Relaxed structures from a DFT study of In on P's site at the P core of the perfect 60° dislocation in InP (F-43m)

They can include metastable forms and reference structures, such as a clean host or a free molecule. Learned potentials proposed many of the starting structures, and made any amorphous part.

The defect in the dipole's cell (In289P287, charge +1, net moment 1 μB), relaxed in r2SCAN:
576
Lattice="19.6787 -20.5315 -0.9592 23.5939 20.5315 0.4259 0 0 16.707" pbc="T T T"
P 25.758 -0.474 -0.324
P 23.931 -3.847 -0.036
In 19.042 -2.972 -0.026
In 26.344 -2.99 -0.037
P 21.709 -7.255 0.14
In 24.115 -6.407 0.109
P 16.689 -3.864 0.091
P 31.575 -3.565 0.102
P 11.338 -0.771 0.116
P 21.517 -17.535 0.199
In 23.97 -16.665 0.193
P 24.139 -14.096 0.222
In 26.581 -13.254 0.238
P 26.642 -10.669 0.203
In 21.777 -9.816 0.206
In 29.075 -9.797 0.229
P 29.089 -7.186 0.152
In 16.893 -6.411 0.226
In 31.516 -6.22 0.201
In 16.813 -16.684 0.258
P 16.953 -14.13 0.328
In 19.346 -13.242 0.256
P 19.378 -10.684 0.262
In 14.616 -9.847 0.398
P 14.537 -7.312 0.424
In 12.046 -3.251 0.377
In 34.204 -2.89 0.408
P 12.24 -10.717 0.526
In 9.816 -6.746 0.581
P 42.149 -0.468 0.577
In 37.478 0.434 0.607
P 7.387 -7.376 0.728
P 9.785 -4.266 0.673
P 35.005 -0.415 0.688
P 38.007 2.954 0.759
In 5.286 -2.979 0.873
In 33.452 4.06 0.932
In 35.859 7.297 0.88
P 33.442 6.566 0.99
P 5.774 -0.454 1.053
In 8.17 0.374 1.075
In 1.33 0.464 1.106
P 31.094 3.177 1.064
In 31.001 10.642 1.083
P 9.168 2.857 1.166
In 28.653 7.332 1.164
P 28.603 9.854 1.19
In 11.763 3.622 1.322
P 11.763 6.26 1.282
P 26.304 6.412 1.299
In 14.186 7.217 1.34
P 14.204 9.83 1.269
P 21.479 9.809 1.339
In 16.643 10.676 1.33
In 23.876 10.684 1.297
P 23.931 13.24 1.33
P 16.722 13.259 1.328
In 26.321 14.134 1.272
In 26.445 3.87 1.358
P 19.114 6.39 1.392
In 21.519 7.249 1.372
In 19.169 14.094 1.362
P 19.4 16.656 1.427
P 26.486 16.683 1.36
In 21.858 17.546 1.429
P 16.86 2.961 1.473
P 24.103 2.954 1.477
In 19.271 3.827 1.49
P 14.86 -0.513 1.66
P 29.32 -0.419 1.726
In 17.247 0.41 1.697
In 24.524 0.424 1.729
P 22.159 -0.465 1.752
In 22.661 -2.99 2.027
In 31.424 0.856 2.028
P 20.277 -3.848 2.073
P 27.678 -3.802 2.087
In 30.12 -2.892 2.129
P 25.373 -7.242 2.208
In 20.485 -6.401 2.222
In 27.795 -6.378 2.223
In 15.466 -2.999 2.159
P 17.941 -17.571 2.338
In 20.359 -16.659 2.296
P 20.525 -14.101 2.339
In 22.94 -13.232 2.308
P 22.991 -10.666 2.294
P 30.276 -10.711 2.333
In 25.411 -9.816 2.283
P 18.105 -7.273 2.305
P 32.729 -7.154 2.314
In 15.807 -13.239 2.426
In 18.188 -9.822 2.353
P 15.808 -10.7 2.466
In 13.333 -6.461 2.519
In 35.203 -6.383 2.455
P 13.166 -3.923 2.544
P 35.392 -3.806 2.503
In 10.256 -0.775 2.486
In 11.045 -9.913 2.633
In 37.911 -2.991 2.561
P 10.994 -7.4 2.702
In 8.742 -3.2 2.718
P 38.573 -0.486 2.688
In 41.026 0.431 2.669
In 6.273 -6.473 2.83
In 34.054 0.68 2.818
P 6.362 -3.937 2.919
In 36.953 3.917 2.86
P 34.56 3.161 2.999
P 37.015 6.443 2.952
In 32.259 7.369 3.095
P 2.469 -0.43 3.195
P 5.483 2.99 3.242
In 29.917 4.044 3.164
P 29.868 6.552 3.24
P 32.215 9.882 3.162
In 4.949 0.456 3.271
In 7.988 3.79 3.25
P 8.107 6.377 3.288
In 27.438 10.713 3.292
In 13.004 10.756 3.342
P 27.468 13.25 3.344
P 13.166 2.912 3.445
P 15.465 6.403 3.446
In 10.563 7.206 3.351
In 25.113 7.276 3.393
P 17.866 9.826 3.424
P 25.061 9.825 3.379
In 20.287 10.675 3.429
P 20.364 13.238 3.447
In 22.78 14.115 3.432
P 27.646 3.009 3.452
In 15.594 3.829 3.53
P 22.734 6.395 3.464
In 17.891 7.254 3.472
P 23.012 16.671 3.508
In 25.433 17.589 3.486
P 20.518 2.969 3.598
In 22.899 3.841 3.554
In 13.708 0.394 3.747
P 18.544 -0.449 3.815
In 20.922 0.428 3.805
In 28.076 0.499 3.775
P 25.758 -0.471 3.852
P 23.931 -3.845 4.139
In 19.048 -2.971 4.14
In 26.344 -2.988 4.139
P 16.701 -3.877 4.241
P 21.71 -7.254 4.315
P 29.089 -7.183 4.329
In 24.116 -6.406 4.284
P 31.575 -3.563 4.278
P 21.524 -17.533 4.376
In 16.811 -16.681 4.434
In 23.979 -16.651 4.369
P 24.14 -14.087 4.397
In 26.585 -13.255 4.41
In 19.346 -13.239 4.431
P 19.378 -10.682 4.437
P 26.644 -10.668 4.378
In 21.778 -9.815 4.381
In 29.076 -9.794 4.408
In 16.902 -6.421 4.393
In 31.517 -6.218 4.379
P 16.953 -14.127 4.503
In 14.621 -9.852 4.561
P 14.544 -7.319 4.573
In 34.204 -2.889 4.584
P 11.525 -0.568 4.611
P 12.244 -10.716 4.699
In 12.022 -3.085 4.699
In 9.795 -6.556 4.788
P 42.153 -0.464 4.751
In 37.479 0.436 4.782
P 7.398 -7.321 4.918
P 9.718 -4.041 4.896
P 35.007 -0.415 4.864
P 38.007 2.956 4.935
In 5.436 -2.912 5.046
In 33.45 4.063 5.109
In 35.858 7.298 5.054
P 6.361 -0.471 5.201
P 31.092 3.181 5.24
P 33.441 6.568 5.167
In 1.333 0.462 5.277
In 28.662 7.353 5.343
In 31.016 10.689 5.265
In 9.111 0.434 5.422
P 9.302 2.981 5.353
P 14.216 9.854 5.448
P 28.62 9.878 5.37
In 26.358 14.159 5.449
In 11.858 3.711 5.507
In 26.45 3.88 5.536
P 11.794 6.322 5.461
P 26.313 6.424 5.477
In 14.214 7.25 5.521
P 21.491 9.822 5.517
In 16.655 10.69 5.509
In 23.889 10.699 5.475
P 16.73 13.27 5.506
P 23.962 13.257 5.507
In 19.177 14.1 5.54
P 26.604 16.709 5.533
P 19.124 6.406 5.571
In 21.529 7.262 5.55
P 19.407 16.661 5.604
In 21.866 17.549 5.604
P 16.877 2.974 5.654
P 24.109 2.961 5.655
In 19.283 3.845 5.669
P 15.023 -0.525 5.827
P 22.163 -0.458 5.931
P 29.317 -0.418 5.903
In 17.353 0.438 5.9
In 24.529 0.43 5.907
P 20.279 -3.846 6.244
In 22.663 -2.985 6.202
In 31.423 0.857 6.198
P 27.677 -3.799 6.263
In 15.519 -3.019 6.327
In 30.119 -2.891 6.305
P 25.372 -7.241 6.383
In 20.486 -6.398 6.396
In 27.794 -6.376 6.401
P 17.942 -17.569 6.511
In 20.359 -16.654 6.464
P 20.525 -14.097 6.514
In 22.941 -13.229 6.486
P 22.991 -10.664 6.471
P 30.278 -10.704 6.513
In 18.189 -9.821 6.529
In 25.412 -9.815 6.458
P 18.106 -7.272 6.48
P 32.73 -7.15 6.491
In 15.807 -13.236 6.599
P 15.808 -10.697 6.637
In 35.204 -6.381 6.632
In 13.363 -6.507 6.682
P 13.237 -3.984 6.708
P 35.392 -3.804 6.68
In 37.911 -2.99 6.735
In 11.04 -9.895 6.789
P 10.997 -7.379 6.846
In 41.024 0.433 6.84
P 38.573 -0.484 6.863
In 6.274 -6.44 7.03
In 34.05 0.68 6.99
In 36.952 3.919 7.035
In 8.759 -3.176 7.086
P 37.015 6.445 7.125
P 6.361 -3.901 7.154
P 34.56 3.162 7.174
P 2.566 -0.434 7.306
In 5.094 0.425 7.273
In 29.919 4.047 7.342
In 32.26 7.375 7.27
P 32.216 9.888 7.337
P 5.516 2.982 7.392
In 8.007 3.803 7.449
P 29.87 6.556 7.418
P 8.116 6.388 7.46
In 10.572 7.215 7.539
In 27.445 10.725 7.471
In 13.006 10.76 7.522
P 27.475 13.264 7.532
P 9.554 -0.758 7.611
P 13.154 2.858 7.615
P 27.647 3.012 7.63
P 15.46 6.383 7.623
P 22.739 6.401 7.642
In 25.117 7.284 7.57
P 17.867 9.821 7.601
P 25.068 9.833 7.557
In 20.288 10.675 7.606
P 20.371 13.24 7.622
In 22.79 14.119 7.602
In 25.472 17.594 7.624
In 13.588 0.281 7.747
In 15.574 3.798 7.713
In 22.903 3.848 7.732
In 17.884 7.247 7.651
P 23.04 16.676 7.67
P 20.524 2.973 7.777
P 25.758 -0.467 8.032
P 18.581 -0.449 8.022
In 20.948 0.435 8.001
In 28.077 0.502 7.954
P 23.932 -3.842 8.315
In 19.065 -2.975 8.322
In 26.344 -2.985 8.317
P 16.722 -3.881 8.431
P 21.532 -17.536 8.537
In 23.989 -16.671 8.522
P 21.709 -7.251 8.491
P 29.088 -7.182 8.507
In 24.116 -6.403 8.459
P 31.573 -3.563 8.455
In 16.811 -16.68 8.606
P 24.143 -14.1 8.565
In 26.584 -13.254 8.582
In 19.345 -13.237 8.606
P 19.378 -10.68 8.613
P 26.642 -10.667 8.553
In 21.777 -9.812 8.556
In 29.075 -9.793 8.588
In 16.91 -6.423 8.574
In 31.515 -6.218 8.556
P 16.953 -14.127 8.675
In 14.626 -9.862 8.74
P 11.456 -0.68 8.691
P 14.556 -7.332 8.756
In 12.085 -3.133 8.821
In 34.201 -2.889 8.759
P 12.24 -10.708 8.858
P 42.185 -0.466 8.9
In 9.821 -6.634 8.973
P 34.999 -0.414 9.038
In 37.47 0.435 8.953
P 7.405 -7.335 9.096
P 9.81 -4.146 9.125
P 38.008 2.954 9.107
In 35.857 7.305 9.223
In 5.35 -2.933 9.267
In 33.451 4.062 9.284
P 33.442 6.568 9.341
In 1.383 0.456 9.39
P 31.094 3.178 9.416
In 31.012 10.679 9.443
P 6.053 -0.445 9.468
In 28.66 7.349 9.52
P 28.616 9.873 9.548
In 8.55 0.431 9.599
P 9.222 2.923 9.558
P 11.778 6.269 9.634
P 14.21 9.836 9.623
In 26.34 14.152 9.634
In 11.805 3.629 9.673
In 26.448 3.879 9.713
P 19.118 6.395 9.748
P 26.311 6.423 9.655
In 14.194 7.223 9.692
In 21.522 7.255 9.727
P 21.486 9.816 9.694
In 16.647 10.681 9.684
In 23.884 10.694 9.653
P 16.728 13.263 9.681
P 23.948 13.25 9.687
In 19.176 14.098 9.711
P 26.54 16.702 9.725
P 16.864 2.963 9.833
P 24.108 2.961 9.833
In 19.272 3.832 9.845
P 19.413 16.66 9.772
In 21.875 17.55 9.76
P 14.936 -0.543 9.935
P 22.169 -0.459 10.125
P 29.319 -0.417 10.081
In 17.279 0.417 10.052
In 24.532 0.431 10.092
P 20.286 -3.847 10.43
P 27.677 -3.799 10.441
In 22.669 -2.987 10.384
In 31.424 0.857 10.384
In 15.512 -3.008 10.501
In 30.119 -2.891 10.483
In 20.361 -16.66 10.629
P 22.989 -10.665 10.644
In 25.409 -9.813 10.633
P 25.37 -7.239 10.56
In 20.49 -6.4 10.577
In 27.793 -6.376 10.578
P 17.943 -17.571 10.682
P 20.524 -14.101 10.686
In 22.94 -13.231 10.651
P 30.276 -10.718 10.687
In 18.191 -9.823 10.708
P 18.11 -7.274 10.663
P 32.728 -7.157 10.666
In 15.811 -13.247 10.777
P 15.814 -10.709 10.814
In 35.201 -6.386 10.806
In 13.366 -6.512 10.86
P 13.242 -3.993 10.882
P 35.392 -3.808 10.852
In 37.911 -2.991 10.902
In 11.05 -9.929 10.971
P 11.016 -7.421 11.037
P 38.575 -0.487 11.026
In 41.028 0.431 10.984
In 6.279 -6.449 11.203
In 8.773 -3.185 11.236
In 34.055 0.679 11.171
In 36.955 3.914 11.207
P 6.372 -3.913 11.328
P 34.562 3.16 11.349
P 37.017 6.44 11.292
In 32.259 7.365 11.446
P 2.437 -0.429 11.514
In 4.894 0.473 11.532
In 29.918 4.042 11.517
P 32.217 9.877 11.513
P 5.478 2.998 11.585
In 7.981 3.818 11.634
P 8.102 6.397 11.642
P 29.868 6.55 11.594
In 27.441 10.721 11.648
P 9.534 -0.75 11.663
In 10.568 7.195 11.708
In 25.111 7.278 11.747
P 25.064 9.828 11.735
In 13.003 10.751 11.696
P 27.475 13.259 11.708
P 13.137 2.842 11.787
P 27.646 3.008 11.806
P 15.45 6.374 11.797
P 22.733 6.394 11.818
In 17.874 7.238 11.826
P 17.858 9.812 11.778
In 20.279 10.667 11.783
P 20.357 13.232 11.799
In 22.772 14.112 11.781
In 25.414 17.588 11.818
In 13.555 0.264 11.895
In 15.554 3.79 11.884
In 22.895 3.841 11.909
P 22.997 16.668 11.852
P 20.513 2.968 11.954
In 28.078 0.499 12.133
P 18.531 -0.453 12.186
P 25.76 -0.471 12.213
In 20.909 0.428 12.173
P 23.931 -3.846 12.498
In 19.057 -2.972 12.499
In 26.344 -2.988 12.496
In 24.114 -6.407 12.64
P 16.715 -3.875 12.608
P 31.577 -3.564 12.631
P 21.511 -17.532 12.718
In 23.963 -16.64 12.706
P 24.133 -14.078 12.745
P 26.64 -10.658 12.73
In 21.776 -9.818 12.736
P 21.708 -7.256 12.673
P 29.089 -7.185 12.682
In 31.517 -6.22 12.731
In 16.816 -16.686 12.784
In 19.347 -13.243 12.785
In 26.575 -13.24 12.761
P 19.376 -10.684 12.795
In 29.076 -9.797 12.761
In 16.909 -6.418 12.752
P 11.409 -0.655 12.829
P 16.953 -14.131 12.859
In 14.632 -9.877 12.916
P 14.565 -7.349 12.925
In 34.208 -2.89 12.936
P 12.254 -10.742 13.033
In 12.059 -3.109 12.965
In 9.82 -6.649 13.14
P 42.109 -0.467 13.083
In 37.491 0.434 13.129
P 35.017 -0.416 13.214
P 7.404 -7.349 13.269
P 9.803 -4.159 13.282
P 38.009 2.956 13.285
In 5.327 -2.941 13.422
In 35.863 7.277 13.399
In 33.45 4.055 13.46
P 33.442 6.559 13.516
P 6 -0.45 13.629
In 1.268 0.476 13.582
P 31.093 3.171 13.591
In 31.012 10.666 13.617
In 8.52 0.388 13.67
P 9.196 2.893 13.722
In 28.657 7.342 13.696
P 28.614 9.866 13.723
In 11.774 3.604 13.835
P 11.769 6.25 13.81
P 26.308 6.417 13.83
P 14.203 9.826 13.799
In 23.876 10.687 13.828
In 26.331 14.142 13.806
In 26.446 3.873 13.888
P 19.109 6.387 13.924
In 14.183 7.212 13.867
In 21.515 7.248 13.903
P 21.478 9.808 13.87
In 16.64 10.672 13.86
P 23.938 13.244 13.861
P 16.718 13.255 13.858
In 19.163 14.091 13.889
P 26.521 16.693 13.894
In 21.839 17.544 13.943
P 16.846 2.955 14.007
P 24.105 2.956 14.008
In 19.257 3.823 14.022
P 19.386 16.654 13.951
P 14.872 -0.541 14.147
In 17.237 0.405 14.227
P 22.153 -0.464 14.292
P 29.322 -0.422 14.257
In 24.52 0.425 14.264
P 20.273 -3.847 14.611
P 27.679 -3.803 14.618
In 22.659 -2.99 14.562
In 31.431 0.849 14.55
P 25.372 -7.242 14.739
In 15.511 -3 14.679
In 30.121 -2.894 14.659
In 20.358 -16.663 14.82
In 22.939 -13.232 14.842
P 22.99 -10.666 14.826
In 25.41 -9.815 14.815
P 18.101 -7.269 14.846
P 32.727 -7.159 14.844
In 20.483 -6.4 14.756
In 27.795 -6.379 14.754
P 17.941 -17.573 14.867
P 20.525 -14.104 14.869
P 30.275 -10.721 14.863
In 18.186 -9.82 14.888
In 15.807 -13.24 14.959
P 15.805 -10.699 15.006
In 13.369 -6.539 15.022
In 35.199 -6.387 14.985
P 13.246 -4.018 15
P 35.39 -3.809 15.034
In 11.054 -9.966 15.136
In 37.908 -2.992 15.091
P 11.026 -7.464 15.187
P 38.572 -0.487 15.218
In 41.024 0.429 15.199
In 34.061 0.677 15.342
In 6.266 -6.469 15.37
In 8.736 -3.23 15.376
In 36.956 3.915 15.39
P 6.336 -3.933 15.485
P 34.562 3.16 15.528
P 37.015 6.442 15.482
In 4.785 0.498 15.639
In 32.256 7.353 15.621
P 2.361 -0.428 15.671
In 29.917 4.034 15.692
P 32.215 9.863 15.686
P 9.371 -0.763 15.804
P 5.458 2.999 15.753
In 7.968 3.815 15.791
P 8.095 6.396 15.813
P 29.865 6.541 15.769
In 27.435 10.711 15.822
In 10.561 7.192 15.878
In 25.109 7.273 15.922
P 25.057 9.821 15.909
In 13.001 10.75 15.872
P 27.462 13.248 15.88
P 13.116 2.857 15.977
P 27.644 3.004 15.982
P 15.444 6.372 15.975
P 22.73 6.39 15.993
In 17.871 7.234 16.003
P 17.854 9.808 15.954
In 20.275 10.663 15.959
P 20.35 13.228 15.975
In 22.764 14.107 15.956
P 22.979 16.664 16.026
In 25.391 17.582 15.984
P 20.512 2.964 16.126
In 15.554 3.792 16.065
In 22.894 3.836 16.083
In 13.594 0.323 16.17
In 20.902 0.423 16.345
In 28.076 0.496 16.305
P 18.519 -0.455 16.354
